Crystal record: Ba3CaAu2O4Cl2 (Pm)

This crystal was modelled from Ba2AuO2Cl (R-3m; itself a constructed crystal) by replacing 25% of the Ba by Ca in an ordered pattern.

Method
HSE06: hybrid DFT (our DFT code), gave the structure
r2SCAN: meta-GGA DFT (our DFT code), relaxed for itself
SevenNet-0: machine-learned potential, relaxed for itself

Computing times, on virtual CPUs of a shared AMD EPYC server
Method | k-points | One run
HSE06 (our DFT code) | 5×3×3 | 93 s on 2 CPUs
r2SCAN (our DFT code) | 6×3×3 | 1.7 min on 1 CPU
TM (VASP) | 6×3×3 | not given
SevenNet-0 | n/a | under 1 s on 1 CPU
One run is the wall time to compute the 12-atom cell from scratch, at fixed geometry with those k-points, plus any analysis of its bands, orbitals and charges, which differs between methods. Semilocal runs correct the energies, forces and stresses of HSE06 (our DFT code) for a coarse k-mesh, and a single run's time leaves them out.

The HSE06 k-mesh is coarse, which can put its gap about 0.05 eV off.

Structure
The crystal is monoclinic (Pm). Its primitive cell in extended XYZ format, in Å:
12
Lattice="4.1529 0 0 0 7.2308 0.0191 0 -2.3859 9.6931" pbc="T T T"
O 0 0.013 1.95
O 2.076 3.602 1.914
O 2.076 0.999 7.606
O 0 5.086 7.673
Cl 2.076 -1.181 4.925
Cl 0 2.357 4.997
Ca 0 0.029 7.089
Ba 2.076 3.662 7.17
Ba 2.076 1.209 2.721
Ba 0 4.823 2.644
Au 0 -2.242 9.653
Au 2.076 1.095 9.604

Stability
At 0 K, PBEsol in our DFT code finds no imaginary vibration at the zone centre. Its HSE06 energy of mixing from Ba2AuO2Cl and Ca2AuO2Cl in the R-3m structure is +27 meV/atom.

Properties
Band gap (eV): HSE06 gives 3.58, r2SCAN gives 2.61
Formation energy (eV/atom): HSE06 gives −2.143, r2SCAN gives −2.288, SevenNet-0 gives −2.116
Volume per atom (Å³): HSE06 gives 24.27, r2SCAN gives 24.14, SevenNet-0 gives 25.08
Bulk modulus (GPa): HSE06 gives 45, r2SCAN gives 48, SevenNet-0 gives 53
Harmonic-mean electron mass (m_e): r2SCAN gives 0.689

In HSE06 the gap is direct in this ordered cell.